Relaxed point defects in AgLi3Y4Se8 (R-3m)

Each is one defect in a periodic cell, named by the atoms that it adds and removes. Nearby atoms may have rearranged, and its site needn't be the most stable one. Unless it was free, the lattice is the bulk crystal's, which may come from another functional.

One Se vacancy (Ag4Li12Se31Y16, charge +2), loosely relaxed in r2SCAN:
63
Lattice="0 9.4355 6.5129 8.1714 -4.7178 6.5129 8.1714 4.7178 -6.5129" pbc="T T T"
Y 6.131 5.896 -3.258
Y 12.284 2.337 -3.227
Se 8.229 4.758 -1.661
Se 12.194 4.764 -1.657
Se 2.057 1.176 -1.624
Se 6.105 1.195 -1.609
Se 10.231 1.193 -1.629
Se 14.292 1.197 -1.608
Se 4.099 4.71 -1.623
Se 6.207 8.277 -1.635
Se 8.195 11.715 -1.637
Li 6.172 3.518 -0.064
Ag 8.184 -0.009 0.035
Li 12.25 -0.007 0.024
Ag 16.327 0.025 0.001
Li 10.213 3.52 0.001
Ag 12.32 7.042 0.102
Li 10.222 10.78 0.149
Li 8.039 7.004 0.162
Se 8.167 2.396 1.637
Se 12.269 2.375 1.635
Se 6.225 5.928 1.568
Se 10.198 5.915 1.594
Se 4.1 9.438 1.639
Se 8.198 9.422 1.604
Se 6.137 12.965 1.637
Se 0.062 2.407 1.694
Se 4.035 2.39 1.666
Se 2.032 5.823 1.692
Y 2.045 0.969 3.069
Y 4.271 4.827 3.062
Y 8.18 -2.35 3.242
Y 6.122 1.182 3.237
Y 10.217 1.169 3.245
Y 12.254 -2.352 3.251
Y 8.204 4.713 3.284
Y 12.227 4.709 3.28
Y 2.046 8.256 3.254
Y 6.148 8.293 3.282
Y 10.217 8.255 3.284
Y 14.296 8.29 3.283
Y 8.148 11.763 3.28
Se 8.155 0.012 4.879
Se 10.195 3.541 4.903
Se 6.052 3.573 4.853
Se 4.079 7.008 4.851
Se 8.17 7.056 4.884
Se 12.265 7.074 4.879
Li 6.107 -1.195 6.467
Li 10.209 -1.19 6.474
Li 8.182 2.382 6.474
Ag 12.206 2.354 6.524
Li 6.138 5.894 6.508
Li 10.218 5.911 6.535
Li 14.287 5.898 6.514
Li 4.125 9.417 6.454
Se 6.102 1.198 8.095
Se 4.068 4.727 8.113
Se 8.166 4.703 8.148
Se 2.069 8.16 8.083
Se 6.096 8.246 8.145
Se 10.24 8.244 8.14
Y 8.009 0.095 9.641

One Se vacancy (Ag4Li12Se31Y16, charge +1, atomic moments summing to 0.4 μB), relaxed in r2SCAN:
63
Lattice="0 9.4355 6.5129 8.1714 -4.7178 6.5129 8.1714 4.7178 -6.5129" pbc="T T T"
Y 6.136 5.897 -3.265
Y 8.168 2.355 -3.248
Y 12.26 2.362 -3.247
Se 6.11 1.192 -1.626
Se 10.23 1.192 -1.636
Se 14.279 1.189 -1.639
Se 4.096 4.706 -1.637
Se 8.202 4.755 -1.638
Se 6.195 8.266 -1.633
Se 8.198 11.731 -1.635
Li 6.162 3.522 -0.052
Ag 8.179 -0.006 0.032
Li 12.252 -0.008 0.011
Li 10.213 3.53 -0.007
Li 8.025 6.982 0.146
Ag 12.285 7.063 0.054
Se 0.028 2.384 1.642
Se 4.079 2.364 1.63
Se 8.174 2.391 1.628
Se 12.267 2.365 1.627
Se 2.034 5.863 1.642
Se 6.144 5.892 1.626
Se 10.199 5.908 1.595
Se 4.098 9.447 1.633
Se 8.188 9.428 1.61
Se 6.128 12.962 1.631
Y 2.055 1.128 3.188
Y 6.135 1.177 3.236
Y 10.219 1.175 3.245
Y 4.137 4.736 3.185
Y 2.047 8.253 3.247
Y 12.257 -2.356 3.252
Y 8.172 4.717 3.264
Y 12.264 4.714 3.256
Y 6.132 8.264 3.266
Y 10.216 8.257 3.263
Se 4.059 0.028 4.872
Se 8.168 0.003 4.871
Se 6.089 3.55 4.872
Se 10.197 3.556 4.873
Se 4.069 7.032 4.874
Se 8.17 7.057 4.876
Se 12.263 7.074 4.87
Se 2.059 10.614 4.877
Ag 8.15 -4.689 6.498
Li 6.123 -1.192 6.484
Li 10.217 -1.189 6.487
Li 8.184 2.368 6.488
Ag 12.205 2.361 6.507
Li 6.132 5.896 6.504
Li 10.22 5.909 6.523
Li 14.294 5.897 6.508
Li 4.117 9.42 6.465
Li 2.059 6.081 6.653
Se 6.159 1.164 8.125
Se 4.072 4.731 8.112
Se 8.173 4.709 8.14
Se 2.059 8.248 8.14
Se 6.104 8.241 8.14
Se 10.241 8.243 8.136
Y 8.135 0.021 9.718
Y 6.137 3.537 9.771
Y 8.179 7.078 9.757

One Li vacancy (Ag4Li11Se32Y16, charge -1), loosely relaxed in r2SCAN:
63
Lattice="0 9.4355 6.5129 8.1714 -4.7178 6.5129 8.1714 4.7178 -6.5129" pbc="T T T"
Y 4.093 2.339 -3.211
Se 6.149 1.22 -1.641
Se 10.242 1.186 -1.636
Se 14.271 1.187 -1.632
Se 8.18 4.738 -1.65
Se 10.183 8.255 -1.638
Se 8.158 11.766 -1.622
Ag 0.071 0.009 0.013
Ag 8.108 0.005 0.031
Li 2.085 3.533 0.007
Li 6.114 3.523 0.012
Li 10.214 3.542 -0.022
Ag 4.088 7.078 0.027
Li 8.17 7.074 -0.002
Li 6.128 10.617 0.02
Li 10.186 10.611 -0.004
Se 10.25 -1.184 1.636
Se 14.274 -1.181 1.633
Se 4.093 2.406 1.629
Se 8.184 2.391 1.617
Se 12.262 2.364 1.622
Se 6.161 5.903 1.644
Se 10.206 5.891 1.633
Se 8.17 9.419 1.633
Se 10.2 12.935 1.647
Se 4.087 9.451 1.651
Y 2.067 1.177 3.19
Y 6.106 1.171 3.19
Y 10.218 1.185 3.248
Y 14.298 1.18 3.248
Y 0.007 4.716 3.255
Y 4.083 4.711 3.255
Y 8.175 4.719 3.26
Y 12.255 4.712 3.252
Y 2.059 8.276 3.316
Y 6.117 8.279 3.316
Y 10.21 8.264 3.256
Y 8.168 11.788 3.253
Se 10.196 -3.498 4.868
Se 4.085 -0.015 4.859
Se 8.163 0.02 4.861
Se 12.256 -0.003 4.88
Se 6.155 3.535 4.873
Se 10.202 3.552 4.88
Se 14.311 3.55 4.877
Se 4.086 7.032 4.869
Se 8.187 7.052 4.89
Se 12.257 7.073 4.878
Li 6.13 -1.173 6.486
Ag 4.085 2.361 6.485
Li 8.174 2.358 6.51
Li 6.098 5.891 6.517
Li 10.215 5.898 6.534
Li 12.257 9.435 6.511
Se 8.158 -2.329 8.132
Se 6.145 1.171 8.148
Se 4.088 4.721 8.141
Se 8.183 4.698 8.148
Se 10.191 1.19 8.153
Se 6.148 8.223 8.154
Y 4.092 7.09 9.73
Y 6.136 3.552 9.771
Y 8.169 7.069 9.765

One Ag vacancy (Ag3Li12Se32Y16, charge -1), loosely relaxed in r2SCAN:
63
Lattice="0 9.4355 6.5129 8.1714 -4.7178 6.5129 8.1714 4.7178 -6.5129" pbc="T T T"
Se 2.05 1.183 -1.634
Se 4.087 4.71 -1.636
Se 8.17 4.722 -1.633
Se 6.138 8.258 -1.638
Li 12.323 0 0
Li 2.04 3.506 -0.007
Li 6.12 3.531 -0.012
Li 10.223 3.533 -0.015
Ag 4.086 7.077 -0.002
Li 8.172 7.074 -0.016
Li 10.149 10.645 -0.01
Se 4.098 2.365 1.623
Se 8.173 2.38 1.634
Se 12.255 2.364 1.621
Se 6.151 5.884 1.63
Se 10.201 5.886 1.632
Se 4.087 9.445 1.631
Se 8.174 9.428 1.625
Y 2.026 1.166 3.217
Y 10.223 1.169 3.25
Y 14.319 1.165 3.215
Y 8.175 11.821 3.218
Y 4.086 -2.356 3.253
Y 8.173 -2.378 3.29
Y 12.257 -2.353 3.251
Y 6.125 1.17 3.254
Y 4.081 4.723 3.255
Y 8.17 4.723 3.252
Y 12.268 4.718 3.252
Y 2.026 8.265 3.292
Y 6.127 8.257 3.253
Y 10.22 8.262 3.253
Se 4.085 -0.007 4.875
Se 8.172 0.012 4.881
Se 2.031 3.544 4.874
Se 6.147 3.547 4.873
Se 10.193 3.55 4.871
Se 0.001 7.067 4.879
Se 4.092 7.076 4.885
Se 8.174 7.058 4.874
Se 12.249 7.073 4.879
Se 6.119 10.621 4.873
Se 10.221 10.62 4.874
Li 6.16 -1.203 6.522
Ag 4.085 2.361 6.512
Li 8.175 2.366 6.527
Li 6.125 5.898 6.52
Li 10.214 5.895 6.527
Li 14.32 5.925 6.505
Li 4.039 9.43 6.517
Ag 8.173 9.436 6.51
Se 8.173 -2.349 8.141
Se 6.142 1.172 8.139
Se 10.209 1.176 8.141
Se 4.091 4.727 8.146
Se 8.176 4.718 8.135
Se 2.056 8.249 8.139
Se 6.123 8.25 8.141
Se 10.225 8.247 8.141
Se 14.298 8.252 8.138
Y 8.172 0.003 9.764
Y 6.15 3.547 9.802
Se 6.118 5.903 11.386

One Y vacancy (Ag4Li12Se32Y15, charge -3), relaxed in r2SCAN:
63
Lattice="0 9.4355 6.5129 8.1714 -4.7178 6.5129 8.1714 4.7178 -6.5129" pbc="T T T"
Se 6.132 3.546 -4.862
Y 12.257 2.335 -3.202
Y 10.197 5.902 -3.224
Se 8.156 4.699 -1.656
Se 4.086 4.673 -1.632
Se 12.258 4.711 -1.617
Se 6.365 8.213 -1.548
Li 6.144 3.614 0.006
Li 8.176 7.08 -0.008
Li 10.201 10.54 -0.012
Li 10.371 3.627 0.202
Li 14.124 3.636 0.217
Ag 12.258 6.825 0.532
Se 9.976 5.947 1.539
Se 4.086 2.333 1.636
Se 12.255 2.27 1.591
Se 0.026 2.367 1.621
Se 8.153 2.369 1.623
Se 2.073 5.885 1.645
Se 6.104 5.888 1.642
Se 8.187 9.452 1.648
Se 2.088 -1.186 1.65
Se 6.089 -1.186 1.653
Se 10.215 -1.167 1.653
Y 10.268 8.16 3.237
Y 14.251 8.163 3.235
Y 6.14 8.255 3.215
Y 6.149 1.19 3.289
Y 10.259 1.28 3.27
Y 14.255 1.285 3.267
Y 4.091 4.717 3.253
Y 8.179 4.71 3.257
Y 16.336 4.713 3.252
Y 8.174 11.795 3.252
Se 8.187 -0.015 4.854
Se 2.073 3.551 4.863
Se 6.098 3.551 4.866
Se 0.022 7.067 4.878
Se 4.084 7.1 4.869
Se 8.149 7.069 4.878
Se 12.261 7.165 4.913
Se 2.082 10.624 4.858
Se 6.088 10.626 4.855
Se 10.209 10.609 4.856
Se 9.989 3.496 4.969
Ag 12.265 2.604 5.998
Li 10.394 5.804 6.288
Li 14.146 5.815 6.303
Li 10.194 -1.102 6.522
Li 8.171 2.363 6.505
Li 6.15 5.822 6.495
Li 4.088 9.436 6.508
Ag 8.177 9.435 6.509
Li 12.259 9.435 6.506
Se 6.369 1.227 8.046
Se 12.261 4.725 8.116
Se 4.088 4.763 8.13
Se 8.157 4.732 8.164
Y 10.203 3.539 9.729
Y 12.255 7.093 9.708
Y 8.177 7.077 9.766
Se 6.134 5.889 11.365
Ag 8.172 4.717 13.016

One interstitial Se atom (Ag4Li12Se33Y16, charge -2), loosely relaxed in r2SCAN:
65
Lattice="0 9.4355 6.5129 8.1714 -4.7178 6.5129 8.1714 4.7178 -6.5129" pbc="T T T"
Ag 8.163 4.705 -6.481
Se 6.105 3.523 -4.842
Se 10.202 3.598 -4.793
Se 8.217 7.03 -4.795
Y 4.092 2.357 -3.216
Y 6.112 5.9 -3.233
Y 10.202 5.89 -3.156
Y 12.259 2.387 -3.11
Y 8.204 9.416 -3.12
Se 2.067 1.191 -1.591
Se 6.102 1.192 -1.587
Se 4.085 4.688 -1.591
Se 8.118 4.688 -1.6
Se 12.258 4.63 -1.515
Se 10.126 8.306 -1.515
Ag 8.183 -0.017 0.043
Ag 4.086 7.091 0.025
Li 4.088 -0.013 0.092
Li 10.072 3.429 0.076
Li 2.035 3.543 0.094
Li 6.138 3.54 0.088
Li 8.007 7.022 0.071
Se 9.728 5.633 1.533
Se 12.26 2.306 1.598
Se 12.263 7.072 1.562
Se 8.13 9.458 1.604
Se 10.249 -1.2 1.671
Se 6.145 -1.123 1.716
Se 8.13 2.313 1.715
Se 4.091 2.357 1.721
Se 2.107 5.88 1.716
Se 6.067 5.879 1.718
Se 4.086 9.462 1.676
Y 12.263 4.806 3.031
Y 10.298 8.207 3.037
Y 10.234 1.183 3.278
Y 2.03 8.264 3.282
Y 6.146 8.268 3.282
Y 8.167 11.773 3.281
Y 6.141 1.171 3.358
Y 4.085 4.732 3.355
Y 8.149 4.702 3.389
Se 8.224 -0.03 4.911
Se 10.272 3.554 4.87
Se 14.243 3.552 4.875
Se 4.085 7.136 4.917
Se 8.216 7.119 4.873
Se 12.263 7.07 4.944
Se 16.3 7.118 4.874
Se 10.194 10.554 4.878
Se 14.318 10.554 4.873
Se 6.212 3.584 4.997
Ag 4.082 2.368 5.578
Li 10.3 5.936 6.463
Li 14.224 5.939 6.466
Li 12.266 9.337 6.462
Li 6.263 -1.293 6.584
Li 8.335 2.308 6.584
Li 2.011 6.064 6.584
Li 6.159 6.068 6.586
Se 6.621 0.896 8.048
Se 4.074 5.272 8.046
Se 8.217 4.739 8.116
Y 6.052 3.487 9.547
Y 8.176 7.059 9.791

One interstitial Se atom (Ag4Li12Se33Y16, charge -1, atomic moments summing to 0.7 μB), loosely relaxed in r2SCAN:
65
Lattice="0 9.4355 6.5129 8.1714 -4.7178 6.5129 8.1714 4.7178 -6.5129" pbc="T T T"
Ag 8.182 4.687 -6.439
Se 6.104 3.523 -4.84
Se 10.238 3.552 -4.816
Se 8.2 7.051 -4.827
Y 8.159 2.359 -3.25
Y 4.092 2.353 -3.2
Y 10.198 5.886 -3.209
Y 8.173 9.433 -3.173
Y 12.28 2.387 -3.111
Se 2.066 1.182 -1.587
Se 6.124 1.18 -1.598
Se 10.2 1.163 -1.602
Se 4.094 4.691 -1.586
Se 8.14 4.698 -1.618
Se 10.127 8.305 -1.584
Se 12.261 4.624 -1.531
Li 10.099 3.357 0.046
Li 8.061 7.017 0.047
Li 4.101 -0.011 0.064
Ag 8.191 -0.017 0.109
Li 2.041 3.539 0.061
Li 6.143 3.528 0.062
Ag 4.112 7.08 0.068
Se 9.849 5.537 1.53
Se 11.95 7.273 1.532
Se 12.267 2.325 1.619
Se 8.169 9.436 1.627
Se 10.257 -1.205 1.678
Se 6.146 -1.135 1.705
Se 8.142 2.318 1.705
Se 4.097 2.351 1.694
Se 2.078 5.884 1.684
Se 6.127 5.87 1.695
Se 4.087 9.464 1.673
Y 12.251 4.828 3.065
Y 6.148 1.167 3.336
Y 10.241 1.183 3.285
Y 14.28 1.196 3.287
Y 4.086 4.737 3.303
Y 6.121 8.265 3.263
Y 10.186 8.267 3.264
Y 8.157 4.681 3.394
Se 8.212 -0.025 4.912
Se 10.283 3.558 4.883
Se 14.247 3.571 4.871
Se 4.085 7.112 4.893
Se 8.175 7.091 4.911
Se 16.289 7.102 4.871
Se 14.318 10.545 4.885
Se 6.21 3.58 4.982
Se 12.257 7.076 4.958
Ag 4.092 2.354 5.556
Li 10.297 5.906 6.504
Li 14.241 5.929 6.478
Li 12.29 9.356 6.507
Li 6.252 -1.271 6.589
Li 8.307 2.302 6.587
Li 2.037 6.023 6.558
Li 6.235 6.081 6.552
Se 4.218 5.225 8.039
Se 6.456 0.988 8.068
Se 8.207 4.725 8.13
Y 6.034 3.489 9.581
Y 10.189 3.545 9.798
Y 8.181 7.051 9.796

One interstitial Li atom (Ag4Li13Se32Y16, charge +1), relaxed in r2SCAN:
65
Lattice="0 9.4355 6.5129 8.1714 -4.7178 6.5129 8.1714 4.7178 -6.5129" pbc="T T T"
Ag 8.191 4.751 -6.459
Y 12.257 2.359 -3.253
Y 4.088 2.357 -3.233
Y 8.182 2.365 -3.24
Y 8.154 9.428 -3.23
Se 8.151 4.74 -1.652
Se 2.051 1.204 -1.609
Se 6.116 1.204 -1.61
Se 10.187 8.273 -1.634
Se 8.164 11.785 -1.624
Li 10.153 3.507 -0.092
Li 4.086 0.007 0.026
Ag 8.158 0.03 0.044
Li 6.154 3.526 0.001
Li 8.161 7.086 -0.012
Ag 12.259 7.06 0.021
Li 6.486 10.814 0.099
Ag 4.087 6.596 0.21
Se 12.26 2.301 1.516
Se 10.131 5.92 1.545
Se 4.086 2.385 1.62
Se 8.169 2.394 1.623
Se 8.168 9.438 1.638
Se 6.196 5.902 1.663
Se 4.088 9.433 1.732
Y 12.257 4.729 2.909
Y 2.049 1.186 3.245
Y 6.122 1.19 3.247
Y 10.214 1.182 3.201
Y 14.298 1.18 3.205
Y 10.218 8.256 3.237
Y 8.16 -2.355 3.277
Y 4.085 4.724 3.264
Y 8.188 4.706 3.279
Y 2.028 8.262 3.314
Y 6.141 8.263 3.311
Se 12.257 -0.013 4.825
Se 10.289 3.564 4.809
Se 14.217 3.567 4.812
Se 12.254 6.977 4.808
Se 4.085 -0.014 4.873
Se 8.188 0.021 4.86
Se 6.149 3.555 4.88
Se 4.084 7.074 4.902
Se 8.175 7.064 4.884
Se 10.228 10.6 4.876
Se 14.281 10.601 4.876
Li 12.24 4.64 5.888
Li 6.19 -1.212 6.424
Li 10.19 -1.188 6.512
Li 8.189 2.373 6.499
Li 2.073 5.889 6.527
Li 6.1 5.892 6.525
Li 12.258 9.42 6.5
Li 9.844 6.114 6.62
Se 8.173 -2.32 8.139
Se 6.216 1.199 8.058
Se 4.087 4.731 8.147
Se 2.062 8.242 8.147
Se 6.116 8.245 8.148
Se 10.236 8.228 8.14
Se 14.283 8.231 8.138
Se 10.151 1.192 8.176
Se 8.18 4.721 8.15
Y 6.127 3.536 9.749

One interstitial Ag atom (Ag5Li12Se32Y16, charge +1), relaxed in r2SCAN:
65
Lattice="0 9.4355 6.5129 8.1714 -4.7178 6.5129 8.1714 4.7178 -6.5129" pbc="T T T"
Ag 8.171 4.734 -6.473
Y 4.084 2.389 -3.174
Y 8.185 2.363 -3.241
Se 8.15 4.742 -1.669
Se 2.039 1.223 -1.577
Se 6.128 1.226 -1.58
Li 10.165 3.522 -0.1
Li 4.085 0.015 0.041
Ag 8.179 0.003 0.033
Li 6.158 3.545 -0.004
Li 8.17 7.09 -0.04
Li 10.234 10.597 0.019
Li 6.45 10.776 0.106
Ag 4.085 6.563 0.229
Se 12.257 2.316 1.503
Se 10.147 5.916 1.541
Se 4.085 2.401 1.618
Se 8.157 2.398 1.594
Se 8.142 9.434 1.645
Se 6.19 5.941 1.67
Se 4.081 9.441 1.904
Y 12.258 4.721 2.941
Y 14.314 1.167 3.146
Y 2.042 1.192 3.236
Y 6.126 1.197 3.238
Y 10.199 1.168 3.15
Y 8.17 4.718 3.24
Y 10.199 8.263 3.216
Y 8.16 -2.356 3.274
Y 4.089 4.74 3.269
Y 1.999 8.266 3.391
Y 6.166 8.264 3.387
Se 8.185 0.025 4.845
Se 12.258 0.036 4.808
Se 10.189 3.511 4.766
Se 14.324 3.504 4.764
Se 12.252 7.048 4.788
Se 4.085 -0.008 4.856
Se 2.018 3.562 4.866
Se 6.147 3.56 4.869
Se 8.204 7.041 4.9
Se 16.303 7.042 4.903
Se 4.081 7.065 4.938
Se 10.229 10.603 4.868
Se 14.277 10.605 4.866
Ag 12.267 4.58 5.937
Li 6.176 -1.195 6.415
Li 10.188 -1.171 6.505
Ag 4.086 2.358 6.501
Li 8.177 2.381 6.478
Li 6.11 5.883 6.529
Li 12.254 9.419 6.48
Li 9.908 6.064 6.626
Se 8.187 -2.317 8.104
Se 6.198 1.198 8.054
Se 4.085 4.729 8.141
Se 2.059 8.244 8.141
Se 6.117 8.247 8.143
Se 10.247 8.205 8.132
Se 14.272 8.205 8.128
Se 10.155 1.23 8.183
Se 8.201 4.718 8.157
Y 6.14 3.544 9.728
Y 8.167 0 9.751
Y 4.082 7.075 9.764

One interstitial Y atom (Ag4Li12Se32Y17, charge +3), loosely relaxed in r2SCAN:
65
Lattice="0 9.4355 6.5129 8.1714 -4.7178 6.5129 8.1714 4.7178 -6.5129" pbc="T T T"
Ag 8.154 4.75 -6.411
Y 8.179 2.419 -3.316
Y 10.186 5.914 -3.177
Se 10.197 1.255 -1.659
Se 8.087 4.804 -1.679
Se 6.081 1.307 -1.634
Se 12.256 4.741 -1.604
Se 10.104 8.343 -1.587
Li 6.586 3.368 -0.184
Li 10.23 3.581 -0.088
Li 8.227 7.171 0.008
Li 4.096 0.03 0.073
Ag 8.199 0.029 0.051
Li 10.169 10.701 0.085
Ag 4.06 4.379 0.553
Se 12.262 2.447 1.508
Se 2.062 -1.112 1.629
Se 6.123 -1.108 1.625
Se 8.116 2.485 1.606
Se 2.125 6.019 1.641
Se 6.042 6.01 1.635
Se 10.144 5.974 1.56
Se 8.121 9.482 1.624
Se 4.094 2.26 1.807
Y 10.162 1.265 3.02
Y 14.354 1.264 3.022
Y 12.254 4.866 3.041
Y 4.09 -2.313 3.245
Y 8.163 -2.298 3.199
Y 12.256 -2.258 3.233
Y 8.161 4.828 3.205
Y 10.221 8.343 3.218
Y 6.16 1.195 3.339
Y 2.013 8.367 3.386
Y 6.16 8.366 3.38
Y 4.087 4.766 3.583
Se 12.258 0.249 4.644
Se 8.251 0.086 4.835
Se 10.233 3.626 4.781
Se 14.271 3.628 4.787
Se 12.254 7.115 4.811
Se 6.142 -3.464 4.856
Se 10.251 -3.41 4.882
Se 6.231 3.621 4.929
Se 8.182 7.11 4.866
Se 4.084 7.191 4.969
Li 9.739 -1.345 6.319
Ag 4.083 2.455 6.31
Li 6.114 -1.134 6.423
Y 12.252 2.635 6.433
Li 10.165 6.089 6.443
Li 14.32 6.088 6.434
Li 12.259 9.51 6.39
Li 8.113 2.467 6.528
Li 6.165 5.989 6.6
Se 8.23 -2.227 8.122
Se 6.207 1.253 8.078
Se 4.088 4.798 8.111
Se 8.229 4.766 8.137
Se 10.259 8.281 8.077
Se 14.26 8.287 8.076
Se 12.26 4.796 8.171
Y 8.18 0.113 9.727
Y 6.123 3.626 9.731
Se 8.156 2.397 11.384

One interstitial Y atom (Ag4Li12Se32Y17, charge +2, atomic moments summing to 0.6 μB), loosely relaxed in r2SCAN:
65
Lattice="0 9.4355 6.5129 8.1714 -4.7178 6.5129 8.1714 4.7178 -6.5129" pbc="T T T"
Ag 8.15 4.751 -6.385
Y 8.174 2.415 -3.313
Y 10.182 5.927 -3.184
Se 10.203 1.259 -1.656
Se 8.095 4.808 -1.678
Se 6.095 1.303 -1.636
Se 12.256 4.744 -1.608
Se 10.117 8.346 -1.589
Li 6.579 3.379 -0.186
Li 10.236 3.586 -0.076
Li 4.09 0.025 0.045
Li 8.239 7.178 0.017
Ag 8.198 0.025 0.072
Li 10.175 10.706 0.077
Ag 4.069 4.402 0.555
Se 12.262 2.457 1.516
Se 2.065 -1.11 1.632
Se 6.112 -1.101 1.626
Se 8.118 2.484 1.598
Se 6.104 6.032 1.65
Se 10.165 5.978 1.57
Se 8.136 9.492 1.614
Se 4.088 2.25 1.784
Y 10.168 1.272 3.039
Y 14.344 1.269 3.037
Y 12.258 4.859 3.086
Y 4.089 -2.31 3.246
Y 8.168 -2.302 3.183
Y 12.253 -2.291 3.222
Y 8.17 4.837 3.22
Y 10.209 8.342 3.227
Y 6.161 1.213 3.334
Y 2.023 8.359 3.358
Y 6.153 8.355 3.35
Y 4.085 4.769 3.515
Se 12.255 0.211 4.621
Se 8.241 0.082 4.832
Se 10.238 3.611 4.802
Se 14.267 3.606 4.81
Se 12.256 7.126 4.825
Se 6.141 -3.457 4.854
Se 10.231 -3.412 4.873
Se 6.22 3.628 4.921
Se 8.185 7.124 4.887
Se 4.084 7.18 4.953
Li 9.749 -1.34 6.315
Ag 4.084 2.465 6.275
Li 6.11 -1.129 6.436
Li 10.164 6.077 6.449
Li 14.33 6.075 6.442
Li 12.262 9.51 6.399
Li 8.101 2.468 6.532
Y 12.254 2.57 6.452
Li 6.155 5.992 6.588
Se 8.223 -2.228 8.111
Se 6.187 1.26 8.083
Se 4.088 4.798 8.121
Se 8.216 4.767 8.123
Se 12.256 4.786 8.127
Se 10.254 8.287 8.077
Se 14.266 8.283 8.081
Se 10.243 1.314 8.166
Y 8.168 0.119 9.743
Y 6.137 3.624 9.742
Se 8.159 2.409 11.402

Se in place of one Li atom (Ag4Li11Se33Y16, charge +1), loosely relaxed in r2SCAN:
64
Lattice="0 9.4355 6.5129 8.1714 -4.7178 6.5129 8.1714 4.7178 -6.5129" pbc="T T T"
Se 6.174 3.548 -4.868
Se 9.996 3.691 -4.899
Y 6.137 5.913 -3.229
Y 10.213 5.993 -3.163
Y 8.102 2.319 -3.121
Se 10.304 1.234 -1.657
Se 14.209 1.236 -1.664
Se 2.11 1.191 -1.632
Se 6.056 1.184 -1.628
Se 4.09 4.675 -1.632
Se 8.184 4.729 -1.604
Se 6.182 8.297 -1.625
Se 10.166 8.326 -1.62
Li 12.257 0.03 0.042
Li 2.086 3.487 0.022
Li 6.083 3.475 0.032
Li 14.276 3.55 0.046
Li 8.143 7.07 0.017
Li 10.001 10.39 -0.019
Li 10.231 3.558 0.053
Se 10.197 -1.165 1.642
Se 0.008 2.377 1.645
Se 8.173 2.383 1.649
Se 2.067 5.921 1.641
Se 6.115 5.918 1.649
Se 10.229 5.913 1.634
Se 14.287 5.914 1.629
Se 12.258 9.397 1.608
Se 6.347 -1.018 1.661
Se 4.091 2.352 1.677
Se 12.262 2.369 1.657
Se 8.189 9.458 1.651
Y 4.088 4.659 3.205
Y 8.187 4.744 3.211
Y 6.163 8.31 3.221
Y 10.213 1.195 3.285
Y 12.259 4.722 3.293
Y 10.229 8.254 3.289
Y 14.282 8.25 3.284
Y 8.239 -2.376 3.376
Y 6.147 1.261 3.363
Se 4.082 -0.073 4.831
Se 4.054 7.059 4.792
Se 8.175 0.017 4.925
Se 6.161 3.608 4.9
Se 10.16 3.583 4.888
Se 0.015 7.053 4.873
Se 8.153 7.057 4.879
Se 12.256 7.086 4.913
Ag 8.224 9.515 6.231
Ag 4.063 2.299 6.293
Ag 12.255 2.371 6.273
Li 8.208 2.346 6.524
Li 6.339 5.676 6.506
Li 10.237 5.937 6.52
Li 14.287 5.933 6.524
Se 4.056 8.22 7.027
Se 12.263 4.736 8.132
Se 8.151 4.751 8.162
Y 8.151 0.026 9.706
Y 10.172 3.594 9.718
Y 4.09 7.034 9.658
Y 12.26 7.095 9.72
Ag 8.112 4.802 12.718

Se in place of one Li atom (Ag4Li11Se33Y16, charge +3), relaxed in r2SCAN:
64
Lattice="0 9.4355 6.5129 8.1714 -4.7178 6.5129 8.1714 4.7178 -6.5129" pbc="T T T"
Se 8.178 7.064 -4.875
Y 12.224 2.326 -3.186
Y 10.151 5.88 -3.183
Se 10.176 1.21 -1.659
Se 4.072 4.659 -1.64
Se 8.148 4.662 -1.634
Se 12.244 4.707 -1.631
Se 6.151 8.26 -1.633
Se 5.979 1.101 -1.499
Li 10.209 3.545 0.046
Li 6.223 3.704 0.005
Li 8.162 7.055 -0.016
Li 10.167 10.568 -0.021
Se 4.376 0.164 0.075
Li 14.267 3.539 0.053
Ag 12.251 7.076 0.115
Se 5.976 -1.069 1.502
Se 4.103 2.187 1.514
Se 8.116 2.336 1.643
Se 12.244 2.349 1.625
Se 2.073 5.843 1.63
Se 6.103 5.838 1.615
Se 10.174 5.874 1.619
Se 8.149 9.461 1.637
Se 6.127 12.927 1.652
Y 6.124 8.195 3.136
Y 8.281 11.866 3.13
Y 10.21 8.233 3.24
Y 14.272 8.241 3.239
Y 10.212 1.195 3.261
Y 14.274 1.182 3.261
Y 8.176 4.71 3.252
Y 12.26 4.722 3.252
Y 16.329 4.708 3.252
Y 8.277 -2.422 3.362
Y 6.168 1.214 3.417
Y 4.088 4.837 3.351
Se 6.13 -3.495 4.845
Se 2.073 3.538 4.85
Se 8.172 -0.038 4.889
Se 10.18 3.549 4.881
Se 6.103 3.571 4.892
Se 8.123 7.08 4.86
Se 12.243 7.084 4.876
Se 4.067 7.152 4.906
Se 2.11 10.575 4.902
Ag 12.245 2.353 6.415
Li 10.124 -1.113 6.5
Li 8.18 2.367 6.533
Li 6.181 5.779 6.473
Li 10.214 5.886 6.456
Li 14.275 5.882 6.456
Ag 8.386 9.422 6.498
Li 12.254 9.435 6.501
Ag 16.311 9.428 6.499
Se 6.156 1.162 8.134
Se 12.253 4.726 8.124
Se 4.07 4.77 8.142
Se 8.149 4.771 8.139
Se 2.105 8.273 8.112
Se 10.178 8.223 8.156
Y 10.182 3.514 9.685
Y 12.222 7.102 9.675
Se 8.175 2.356 11.372
